Relaxed structures from a DFT study of these cases:
- an O vacancy with added 2 F near the interface of amorphous Al2O3 on amorphous InGaZn4O7
- an O vacancy near the interface of amorphous Al2O3 on amorphous InGaZn4O7

They can include metastable forms and reference structures, such as a clean host or a free molecule. Learned potentials proposed many of the starting structures, and made any amorphous part.

A periodic cell (Al52F2Ga11In11O154Zn44), relaxed in r2SCAN:
274
Lattice="11 0 0 0 11 0 0 0 25.5228" pbc="T T T"
Al 3.619 1.357 0.044
Zn 3.567 4.404 0.042
Zn 0.547 1.332 0.181
O 5.521 3.909 0.172
O 8.548 7.746 0.166
Al 10.675 4.581 0.349
Zn 2.238 6.972 0.38
Zn 10.504 7.904 0.43
Zn 5.081 8.636 0.384
Ga 6.641 0.501 0.519
O 6.999 9.731 0.582
In 7.548 5.811 0.661
O 3.203 8.847 0.791
Zn 8.611 2.311 1.417
O 2.986 5.602 1.438
O 6.002 7.196 1.432
O 3.95 1.876 1.701
O 10.418 1.56 1.814
O 6.87 1.372 2.122
O 7.751 3.986 2.059
O 10.844 4.469 2.14
O 0.874 7.598 2.077
In 7.741 8.447 2.115
In 5.691 3.197 2.272
Zn 4.453 6.516 2.383
Zn 1.351 5.694 2.578
O 8.692 6.599 2.562
Zn 2.355 8.894 2.624
Zn 10.706 10.889 2.757
O 9.539 9.356 2.932
Ga 3.044 0.952 3.044
O 1.663 10.679 3.017
Zn 0.329 2.765 3.156
O 4.852 4.872 3.321
Zn 10.474 7.67 3.499
In 8.946 4.809 3.625
O 3.791 7.91 3.615
O 6.953 9.598 3.634
O 2.154 2.427 3.8
O 4.398 10.982 3.811
Zn 6.304 0.633 3.852
O 5.48 2.516 4.378
O 1.95 5.46 4.438
Zn 5.262 8.968 4.406
Ga 8.645 10.023 4.584
O 10.194 3.354 4.696
In 3.419 3.835 4.681
O 10.275 0.168 4.756
Zn 5.736 5.742 4.817
O 0.924 8.366 4.817
O 9.964 6.298 5.014
Zn 2.605 7.293 5.064
Zn 1.015 10.312 5.142
O 7.668 0.445 5.345
O 7.565 5.013 5.256
O 6.356 7.383 5.524
Zn 4.287 0.516 5.696
In 0.378 4.811 5.736
O 8.919 8.644 5.778
Zn 9.425 1.583 5.883
Ga 8.131 6.858 5.869
O 2.427 0.205 6.128
O 4.651 4.667 6.1
In 6.448 3.242 6.171
O 5.086 9.761 6.178
O 1.849 3.568 6.611
In 10.759 7.922 6.563
O 3.255 7.73 6.821
Zn 6.639 10.816 6.903
O 5.382 1.471 7.022
Zn 1.516 1.626 6.958
O 8.201 2.477 7.122
Zn 5.32 8.134 7.172
O 0.599 6.147 7.412
Zn 2.795 9.607 7.397
O 10.699 1.486 7.543
O 0.758 9.469 7.455
O 8.789 6.876 7.67
Zn 4.706 5.114 7.991
O 6.28 4.053 8.207
Zn 2.354 6.781 8.216
O 6.778 9.659 8.437
Zn 9.722 2.87 8.517
Ga 1.996 3.784 8.482
O 5.619 6.775 8.487
Zn 4.231 1.202 8.573
Zn 0.034 10.849 8.582
O 2.493 2.03 8.773
Zn 7.019 2.346 8.764
Zn 7.346 5.635 8.828
Zn 10.284 5.715 8.937
O 3.85 10.303 8.887
In 8.426 8.545 9.006
O 3.121 5.093 9.099
O 8.827 4.47 9.327
O 0.431 3.988 9.402
O 9.524 10.16 9.668
O 5.721 1.393 9.9
O 2.434 7.676 9.865
O 8.588 2.043 10.049
Zn 5.744 10.326 10.074
O 10.486 7.121 10.249
Zn 5.678 7.558 10.218
O 1.139 10.899 10.2
O 7.636 7.138 10.281
In 2.847 9.597 10.643
Ga 8.585 0.385 10.826
In 2.062 1.622 10.916
O 3.64 3.012 11.14
Ga 8.426 3.666 11.088
Ga 1.123 7.236 11.051
Zn 3.283 4.894 11.159
O 4.785 8.91 11.21
Ga 5.395 2.499 11.349
O 6.604 3.926 11.319
Zn 0.379 4.385 11.366
Zn 10.775 9.921 11.384
O 7.192 10.407 11.393
Zn 8.97 6.964 11.704
O 3.403 0.269 11.831
O 9.588 4.933 11.842
O 1.72 5.74 12.044
F 5.694 6.643 11.984
O 1.224 8.785 12.031
O 0.71 2.652 12.144
O 9.825 0.408 12.169
O 9.439 8.653 12.635
F 4.48 4.823 12.735
O 8.435 2.584 12.852
Zn 6.586 5.157 12.894
Zn 4.81 8.1 13.012
O 5.606 1.656 13.077
Ga 10.18 1.975 13.132
Zn 7.809 9.632 13.05
Al 4.108 0.563 13.384
O 8.069 6.262 13.627
Zn 0.055 8.562 13.68
Zn 9.714 5.292 13.801
O 3.103 7.533 13.86
Ga 7.125 2.33 14.13
Zn 4.313 3.329 14.107
Al 2.068 6.08 14.073
O 6.439 8.418 14.139
Zn 1.557 2.675 14.158
O 3.209 1.7 14.273
O 2.576 4.395 14.336
O 0.283 6.661 14.255
O 4.276 9.999 14.309
O 0.206 1.234 14.42
O 10.472 3.694 14.414
O 6.316 4.002 14.455
O 7.23 10.764 14.601
O 1.271 9.618 14.821
Al 2.897 8.927 14.935
Al 7.617 7.329 14.984
Al 5.839 9.826 15.275
Al 0.388 10.982 15.554
O 7.85 1.92 15.809
O 9.1 7.802 15.869
Al 8.169 0.216 16.009
O 4.347 5.655 16.01
O 9.726 10.409 15.956
Al 10.738 3.75 16.131
Al 5.925 4.779 16.092
O 1.883 6.093 16.064
Al 0.213 6.729 16.087
O 4.561 3.234 16.169
Al 2.943 4.402 16.188
O 6.8 6.405 16.215
O 1.458 3.244 16.324
O 5.333 0.171 16.57
O 10.144 5.414 16.616
O 3.228 8.468 16.588
O 6.444 8.946 16.71
Al 9.751 8.969 16.994
O 0.909 0.511 17.071
Al 4.822 1.787 17.123
O 7.406 4.189 17.061
O 0.361 8.223 17.089
O 9.846 2.869 17.301
Al 3.489 6.478 17.392
Al 1.594 1.98 17.577
Al 7.955 2.546 17.564
Al 8.595 5.377 17.584
O 7.754 0.055 17.752
Al 6.424 7.467 17.781
Al 1.962 8.682 17.827
O 3.276 1.532 17.964
O 3.063 4.717 17.963
Al 6.101 10.264 17.998
O 6.153 2.342 18.215
O 5.026 6.552 18.416
O 7.792 6.621 18.569
O 2.443 7.224 18.634
O 9.483 9.449 18.686
O 2.232 10.048 18.867
O 1.09 2.917 18.986
Al 10.191 3.085 19.149
O 9.197 4.607 19.143
O 5.962 8.825 19.072
O 8.764 1.929 19.157
O 5.102 0.147 19.347
Al 8.945 0.162 19.267
Al 3.341 0.354 19.282
Al 2.504 4.178 19.518
Al 5.745 3.103 19.733
O 3.946 3.099 20.128
O 6.452 4.701 20.065
O 1.127 5.308 20.075
Al 5.184 5.938 20.064
Al 10.005 8.52 20.081
Al 8.171 5.646 20.171
O 0.729 8.418 20.172
O 10.682 0.269 20.28
Al 2.021 6.973 20.335
Al 1.19 10.151 20.442
O 9.326 7.016 20.485
O 3.568 5.581 20.642
Al 5.033 8.65 20.572
O 7.758 10.798 20.575
O 2.454 0.43 20.818
Al 6.113 0.348 20.886
O 10.514 3.047 20.988
O 3.306 8.346 20.991
O 5.922 2.076 21.166
O 5.849 7.16 21.185
Al 0.556 4.387 21.436
Al 10.744 1.44 21.692
O 9.535 9.204 21.668
O 5.297 9.985 21.674
Al 4.277 2.627 21.863
O 2.17 3.778 22.049
O 8.361 5.564 22.042
O 1.827 6.648 22.149
Al 9.027 7.309 22.208
Al 8.404 10.483 22.247
O 0.954 10.078 22.384
O 9.233 1.128 22.542
Al 3.28 5.342 22.511
Al 2.352 0.325 22.606
O 3.969 1.15 22.792
O 4.709 4.087 22.823
Al 2.969 8.074 22.76
O 6.833 0.324 23.006
O 1.069 1.622 22.957
O 10.778 4.837 22.979
O 7.622 7.963 22.998
Al 5.969 7.226 23.078
O 4.207 6.833 23.167
Al 8.951 4.587 23.347
O 10.43 7.504 23.3
O 7.547 3.385 23.4
Al 10.613 9.321 23.389
Al 5.067 10.563 23.4
O 3.259 9.848 23.503
Al 7.893 1.666 23.557
Al 0.815 6.364 23.67
Al 1.646 3.274 23.779
O 8.96 9.952 23.918
Al 6.038 4.227 24
O 2.277 5.099 24.098
O 5.748 8.867 24.104
O 6.535 5.89 24.205
O 1.933 7.871 24.239
Al 7.69 8.892 24.561
O 3.026 2.747 24.76
Al 2.118 9.574 25.022
O 5.046 0.413 25.097
O 0.394 3.167 25.109
O 9.065 4.729 25.133
O 0.293 9.549 25.106
O 8.009 1.48 25.282
O 0.335 6.147 25.437
O 2.175 0.329 25.503

A periodic cell (Al52F2Ga11In11O154Zn44), relaxed in r2SCAN:
274
Lattice="11 0 0 0 11 0 0 0 25.5228" pbc="T T T"
Al 3.613 1.353 0.04
Zn 3.557 4.396 0.048
Zn 0.541 1.332 0.184
O 5.507 3.897 0.171
O 8.55 7.751 0.166
Al 10.672 4.579 0.351
Zn 2.24 6.966 0.368
Zn 10.504 7.901 0.442
Zn 5.079 8.634 0.379
Ga 6.636 0.499 0.52
O 6.997 9.73 0.574
In 7.549 5.816 0.667
O 3.198 8.846 0.781
Zn 8.599 2.312 1.421
O 2.977 5.604 1.436
O 5.991 7.201 1.434
O 3.938 1.873 1.698
O 10.409 1.558 1.814
O 6.855 1.378 2.118
O 7.736 3.985 2.06
O 10.838 4.468 2.14
O 0.859 7.6 2.09
In 7.737 8.45 2.115
In 5.676 3.198 2.275
Zn 4.445 6.516 2.391
O 8.665 6.588 2.546
Zn 1.341 5.692 2.575
Zn 2.346 8.897 2.603
Zn 10.693 10.893 2.761
O 9.538 9.352 2.938
Ga 3.035 0.959 3.043
O 1.655 10.677 3.027
Zn 0.311 2.769 3.162
O 4.82 4.86 3.317
Zn 10.467 7.673 3.521
In 8.908 4.812 3.637
O 3.77 7.923 3.606
O 6.955 9.648 3.601
O 2.14 2.425 3.801
O 4.383 10.994 3.823
Zn 6.297 0.662 3.867
Zn 5.264 8.993 4.346
O 5.485 2.525 4.386
O 1.927 5.464 4.444
Ga 8.636 10.036 4.58
O 10.162 3.354 4.693
In 3.396 3.833 4.7
O 10.281 0.173 4.764
Zn 5.721 5.708 4.817
O 0.888 8.375 4.855
O 9.922 6.309 5.005
Zn 2.571 7.307 5.048
Zn 1.029 10.318 5.117
O 7.678 0.468 5.344
O 7.549 5.001 5.294
O 6.36 7.391 5.379
Zn 4.271 0.481 5.718
In 0.34 4.816 5.721
O 8.886 8.661 5.782
Zn 9.412 1.578 5.903
Ga 8.101 6.871 5.873
O 4.621 4.676 6.117
O 5.159 9.772 6.144
O 2.418 0.162 6.187
In 6.42 3.243 6.202
O 1.78 3.508 6.582
In 10.709 7.948 6.599
O 3.223 7.759 6.802
Zn 6.675 10.833 6.918
O 5.363 1.459 7.026
Zn 1.484 1.586 6.977
Zn 5.266 8.105 7.016
O 8.188 2.467 7.157
O 0.542 6.139 7.391
Zn 2.742 9.584 7.486
O 10.684 1.448 7.584
O 0.739 9.429 7.561
O 8.775 6.908 7.689
Zn 4.69 5.153 8.052
O 6.236 4.032 8.223
Zn 2.295 6.783 8.172
O 5.734 6.837 8.299
Ga 1.916 3.77 8.439
Zn 9.696 2.854 8.539
O 6.847 9.806 8.515
Zn 4.233 1.182 8.574
Zn 0.033 10.838 8.661
Zn 7 2.348 8.799
O 2.537 2.078 8.862
Zn 7.292 5.616 8.854
Zn 10.231 5.705 8.918
O 3.874 10.28 8.94
O 2.997 5.101 8.979
In 8.352 8.523 9.072
O 0.356 3.96 9.376
O 8.771 4.471 9.358
O 9.526 10.113 9.735
O 2.399 7.707 9.821
O 5.676 1.427 9.941
O 8.571 2.029 10.084
Zn 5.555 7.469 10.127
Zn 5.715 10.299 10.111
O 10.458 7.106 10.238
O 1.18 10.944 10.263
O 7.532 7.12 10.379
F 5.042 5.616 10.454
In 2.856 9.579 10.697
Ga 8.558 0.354 10.834
In 2.16 1.668 10.974
Ga 1.106 7.239 11.017
Ga 8.455 3.657 11.118
Zn 3.361 5.031 11.111
Zn 0.408 4.384 11.34
O 4.777 8.741 11.267
Ga 5.417 2.495 11.407
Zn 10.789 9.946 11.404
O 7.143 10.42 11.432
O 3.693 3.156 11.507
O 6.654 3.876 11.457
Zn 8.986 6.964 11.696
O 3.519 0.274 11.808
O 9.62 4.938 11.842
O 1.743 5.75 12.012
O 1.214 8.777 12.021
O 0.728 2.653 12.136
O 9.79 0.392 12.193
O 9.433 8.638 12.649
O 8.493 2.62 12.913
Zn 6.649 5.195 12.885
F 4.868 5.944 12.873
Zn 4.787 7.934 13.046
O 5.641 1.625 13.134
Ga 10.21 1.952 13.117
Zn 7.799 9.604 13.052
Al 4.136 0.543 13.412
O 8.074 6.26 13.629
Zn 0.058 8.573 13.684
Zn 9.749 5.308 13.786
O 3.019 7.58 13.876
Ga 7.145 2.348 14.135
Zn 1.575 2.722 14.141
Zn 4.337 3.276 14.084
Al 2.076 6.086 14.053
O 6.409 8.367 14.12
O 0.282 6.671 14.241
O 3.19 1.676 14.261
O 2.733 4.426 14.254
O 4.267 9.995 14.333
O 0.221 1.261 14.428
O 10.584 3.751 14.402
O 6.246 3.997 14.412
O 7.24 10.694 14.62
O 1.258 9.645 14.824
Al 7.611 7.328 14.989
Al 2.878 8.952 14.954
Al 5.825 9.794 15.271
Al 0.389 0.008 15.561
O 7.843 1.896 15.806
O 9.083 7.827 15.858
Al 8.163 0.191 16.012
O 4.369 5.677 16.032
O 1.877 6.034 16.021
O 9.739 10.423 15.972
Al 10.78 3.779 16.125
Al 5.925 4.774 16.079
Al 0.231 6.719 16.072
O 4.576 3.232 16.171
Al 2.988 4.415 16.169
O 6.832 6.384 16.227
O 1.509 3.257 16.285
O 5.342 0.166 16.568
O 10.143 5.43 16.61
O 3.214 8.454 16.597
O 6.398 8.912 16.708
O 7.415 4.173 17.021
Al 9.763 8.969 16.986
O 0.927 0.53 17.072
Al 4.843 1.782 17.126
O 0.367 8.206 17.075
O 9.871 2.881 17.268
Al 3.511 6.477 17.414
Al 7.976 2.548 17.548
Al 1.626 1.997 17.552
Al 8.582 5.381 17.56
O 7.751 0.012 17.75
Al 6.428 7.459 17.797
Al 1.956 8.671 17.836
O 3.294 1.533 17.961
O 3.077 4.719 17.957
Al 6.093 10.248 17.995
O 6.175 2.338 18.215
O 5.032 6.555 18.44
O 7.795 6.611 18.576
O 2.436 7.209 18.633
O 9.499 9.433 18.683
O 2.23 10.043 18.864
O 1.104 2.93 18.956
O 8.793 1.908 19.114
Al 10.209 3.079 19.121
O 9.188 4.587 19.117
O 5.982 8.819 19.085
O 5.101 0.139 19.341
Al 8.95 0.144 19.256
Al 3.339 0.349 19.276
Al 2.512 4.18 19.511
Al 5.75 3.096 19.731
O 3.951 3.097 20.123
O 6.458 4.692 20.064
O 1.131 5.302 20.072
Al 5.191 5.928 20.083
Al 10.01 8.503 20.079
Al 8.183 5.628 20.164
O 0.736 8.412 20.167
O 10.681 0.259 20.278
Al 2.023 6.965 20.338
Al 1.187 10.147 20.439
O 9.345 6.993 20.483
O 3.569 5.575 20.645
Al 5.04 8.641 20.576
O 7.762 10.802 20.568
O 2.452 0.427 20.813
Al 6.114 0.342 20.879
O 10.524 3.039 20.962
O 3.311 8.336 20.989
O 5.922 2.068 21.162
O 5.852 7.154 21.196
Al 0.557 4.38 21.431
Al 10.742 1.438 21.683
O 9.527 9.191 21.658
O 5.297 9.982 21.671
Al 4.276 2.624 21.86
O 2.171 3.773 22.048
O 8.358 5.553 22.038
O 1.827 6.641 22.148
Al 9.024 7.299 22.203
Al 8.408 10.484 22.239
O 0.952 10.071 22.381
O 9.232 1.131 22.536
Al 3.278 5.335 22.515
Al 2.35 0.322 22.602
O 3.967 1.147 22.788
O 4.709 4.083 22.821
Al 2.97 8.069 22.758
O 6.835 0.318 23.003
O 1.065 1.619 22.95
O 10.775 4.825 22.973
O 7.624 7.949 23.005
Al 5.969 7.219 23.087
O 4.205 6.826 23.171
Al 8.945 4.582 23.349
O 10.428 7.496 23.294
O 7.543 3.379 23.404
Al 10.613 9.312 23.388
Al 5.067 10.56 23.397
O 3.256 9.845 23.498
Al 7.892 1.66 23.559
Al 0.81 6.358 23.667
Al 1.639 3.27 23.777
O 8.963 9.95 23.908
Al 6.033 4.22 24.006
O 2.271 5.095 24.098
O 5.746 8.864 24.099
O 6.532 5.883 24.213
O 1.928 7.869 24.233
Al 7.693 8.893 24.558
O 3.019 2.742 24.756
Al 2.113 9.572 25.015
O 5.041 0.41 25.094
O 0.389 3.164 25.107
O 9.062 4.729 25.133
O 0.29 9.541 25.105
O 8.009 1.474 25.283
O 0.333 6.146 25.436
O 2.167 0.325 25.501

A periodic cell (Al52F2Ga11In11O154Zn44, charge +1, net moment 1 μB), relaxed in r2SCAN:
274
Lattice="11 0 0 0 11 0 0 0 25.5228" pbc="T T T"
O 2.182 0.316 0.021
Al 3.623 1.35 0.049
Zn 3.572 4.384 0.051
Zn 0.551 1.326 0.177
O 5.519 3.896 0.18
O 8.565 7.759 0.179
Zn 2.292 6.929 0.324
Al 10.684 4.583 0.358
Zn 10.527 7.902 0.431
Zn 5.093 8.639 0.383
Ga 6.65 0.507 0.514
O 7.01 9.737 0.587
In 7.561 5.829 0.663
O 3.209 8.825 0.785
Zn 8.615 2.324 1.412
O 2.998 5.597 1.45
O 6.01 7.211 1.451
O 3.956 1.878 1.709
O 10.42 1.563 1.822
O 6.871 1.383 2.119
O 7.747 3.994 2.067
O 0.858 7.606 2.104
In 7.753 8.464 2.121
O 10.847 4.479 2.154
In 5.693 3.204 2.276
Zn 4.467 6.51 2.39
Zn 1.353 5.713 2.57
O 8.681 6.609 2.572
Zn 2.355 8.88 2.594
Zn 10.703 10.899 2.759
Ga 3.041 0.958 3.036
O 9.549 9.361 2.971
O 1.67 10.668 3.041
Zn 0.315 2.778 3.163
O 4.852 4.868 3.35
Zn 10.477 7.668 3.52
In 8.915 4.824 3.638
O 3.792 7.916 3.618
O 6.97 9.642 3.64
Zn 6.325 0.643 3.846
O 2.146 2.422 3.808
O 4.396 10.992 3.825
O 5.493 2.495 4.398
Zn 5.262 8.994 4.353
O 1.944 5.488 4.454
Ga 8.668 10.034 4.604
O 10.162 3.365 4.707
In 3.394 3.851 4.683
O 10.305 0.18 4.779
Zn 5.706 5.759 4.864
O 0.929 8.378 4.87
O 9.924 6.328 5.028
Zn 2.616 7.325 5.08
Zn 1.071 10.331 5.091
O 7.542 5.027 5.292
O 7.705 0.476 5.362
O 6.358 7.423 5.49
Zn 4.296 0.55 5.693
In 0.35 4.838 5.718
O 8.896 8.677 5.835
Zn 9.426 1.59 5.903
Ga 8.12 6.874 5.901
O 4.627 4.653 6.123
O 5.139 9.808 6.136
O 2.449 0.19 6.18
In 6.433 3.258 6.175
O 1.773 3.517 6.578
In 10.738 7.974 6.596
O 3.317 7.789 6.839
Zn 1.473 1.597 6.947
Zn 6.681 10.851 6.913
O 5.385 1.466 7.052
Zn 5.378 8.232 7.142
O 8.18 2.477 7.16
O 0.562 6.17 7.389
Zn 2.76 9.614 7.474
O 10.677 1.46 7.573
O 0.774 9.447 7.564
O 8.759 6.881 7.718
Zn 4.666 5.131 8.045
O 6.255 4.053 8.215
Zn 2.317 6.798 8.165
O 5.723 6.803 8.3
Ga 1.897 3.767 8.435
O 6.717 9.589 8.403
Zn 9.704 2.866 8.547
Zn 4.219 1.198 8.586
Zn 0.039 10.849 8.651
Zn 6.998 2.358 8.795
O 2.514 2.072 8.859
Zn 7.276 5.617 8.875
Zn 10.222 5.72 8.902
O 2.979 5.099 8.968
O 3.881 10.285 8.952
In 8.364 8.5 9.102
O 0.326 3.975 9.355
O 8.75 4.484 9.362
O 9.486 10.145 9.671
O 2.38 7.707 9.819
O 5.691 1.422 9.929
O 8.565 2.038 10.074
Zn 5.673 10.263 10.087
O 10.419 7.131 10.222
Zn 5.533 7.421 10.165
O 1.157 10.94 10.268
F 5.027 5.564 10.406
O 7.508 7.084 10.379
In 2.832 9.568 10.705
Ga 8.545 0.364 10.819
In 2.152 1.659 10.982
Ga 1.076 7.237 11.005
Ga 8.441 3.652 11.136
Zn 3.347 5.024 11.124
Zn 0.399 4.377 11.336
O 4.758 8.722 11.264
O 7.153 10.347 11.338
Ga 5.41 2.488 11.406
Zn 10.763 9.946 11.403
O 3.685 3.144 11.474
O 6.64 3.876 11.45
Zn 8.968 6.945 11.714
O 3.521 0.261 11.792
O 9.612 4.934 11.838
O 1.72 5.746 11.987
O 1.189 8.773 12.011
O 0.705 2.645 12.115
O 9.756 0.388 12.186
O 9.419 8.646 12.616
F 4.862 5.95 12.816
O 8.478 2.612 12.903
Zn 6.637 5.187 12.897
Zn 7.777 9.606 13.032
O 5.646 1.601 13.114
Ga 10.199 1.95 13.119
Zn 4.777 7.934 13.062
Al 4.134 0.531 13.401
O 8.072 6.258 13.619
Zn 0.037 8.567 13.682
Zn 9.742 5.292 13.794
O 3.007 7.573 13.868
Ga 7.134 2.334 14.136
Zn 1.567 2.713 14.146
Zn 4.33 3.269 14.103
Al 2.06 6.083 14.065
O 6.413 8.369 14.107
O 3.187 1.674 14.23
O 2.724 4.422 14.237
O 0.262 6.664 14.223
O 4.262 9.984 14.327
O 0.228 1.233 14.398
O 10.569 3.724 14.398
O 6.234 3.986 14.407
O 7.234 10.701 14.6
O 1.247 9.629 14.816
Al 7.611 7.328 14.989
Al 2.868 8.941 14.955
Al 5.824 9.796 15.27
Al 0.382 10.996 15.553
O 7.842 1.893 15.799
O 9.1 7.815 15.842
Al 8.158 0.186 16.005
O 4.356 5.673 16.023
O 1.85 6.023 16.002
O 9.731 10.413 15.96
Al 10.774 3.769 16.125
Al 5.918 4.772 16.083
Al 0.205 6.721 16.062
O 4.568 3.227 16.172
Al 2.973 4.418 16.167
O 6.816 6.385 16.212
O 1.505 3.247 16.275
O 5.344 0.162 16.562
O 10.133 5.418 16.596
O 3.212 8.443 16.594
O 6.424 8.914 16.698
O 7.413 4.169 17.018
Al 9.761 8.964 16.985
O 0.923 0.526 17.058
Al 4.843 1.778 17.131
O 0.364 8.201 17.075
O 9.866 2.874 17.268
Al 3.522 6.474 17.422
Al 1.624 1.988 17.549
Al 7.973 2.539 17.55
Al 8.589 5.362 17.568
O 7.753 0.021 17.746
Al 6.435 7.455 17.792
Al 1.953 8.663 17.839
O 3.069 4.721 17.95
O 3.292 1.527 17.959
Al 6.1 10.248 17.993
O 6.173 2.338 18.215
O 5.044 6.54 18.435
O 7.804 6.607 18.564
O 2.444 7.204 18.635
O 9.496 9.433 18.68
O 1.104 2.927 18.949
O 2.229 10.041 18.859
O 8.792 1.909 19.12
Al 10.211 3.074 19.127
O 9.195 4.584 19.123
O 5.976 8.814 19.074
O 5.105 0.136 19.337
Al 8.954 0.145 19.259
Al 3.342 0.344 19.275
Al 2.514 4.176 19.505
Al 5.754 3.098 19.734
O 3.953 3.102 20.122
O 6.467 4.693 20.068
O 1.139 5.296 20.077
Al 5.199 5.929 20.087
Al 10.012 8.504 20.078
Al 8.188 5.628 20.168
O 0.738 8.408 20.162
O 10.685 0.256 20.277
Al 2.029 6.961 20.341
Al 1.192 10.143 20.438
O 9.339 6.997 20.483
O 3.577 5.579 20.649
Al 5.043 8.644 20.576
O 7.764 10.798 20.569
O 2.456 0.426 20.811
Al 6.116 0.343 20.876
O 10.536 3.034 20.967
O 3.313 8.34 20.989
O 5.923 2.069 21.163
O 5.859 7.159 21.197
Al 0.569 4.374 21.437
Al 10.75 1.432 21.686
O 9.534 9.191 21.662
O 5.302 9.984 21.672
Al 4.277 2.628 21.861
O 8.37 5.553 22.044
O 2.183 3.771 22.062
O 1.833 6.639 22.152
Al 9.029 7.3 22.206
Al 8.412 10.483 22.241
O 0.961 10.067 22.378
O 9.238 1.13 22.535
Al 3.288 5.339 22.519
Al 2.358 0.32 22.598
O 3.972 1.149 22.791
O 4.717 4.085 22.828
Al 2.973 8.075 22.757
O 6.841 0.321 23.01
O 1.071 1.612 22.962
O 10.789 4.821 22.982
O 7.632 7.948 23.014
Al 5.975 7.225 23.09
O 4.211 6.835 23.176
O 10.432 7.496 23.301
O 7.554 3.383 23.411
Al 8.958 4.582 23.354
Al 10.62 9.315 23.386
Al 5.075 10.567 23.398
O 3.263 9.85 23.508
Al 7.901 1.663 23.556
Al 0.813 6.359 23.666
Al 1.646 3.267 23.785
O 8.971 9.953 23.911
Al 6.043 4.223 24.009
O 2.288 5.1 24.111
O 5.758 8.871 24.107
O 6.534 5.888 24.224
O 1.931 7.874 24.232
Al 7.704 8.896 24.562
O 3.022 2.735 24.767
Al 2.123 9.57 25.023
O 5.051 0.412 25.101
O 0.398 3.165 25.119
O 9.074 4.735 25.141
O 0.299 9.551 25.106
O 8.024 1.479 25.283
O 0.353 6.147 25.445
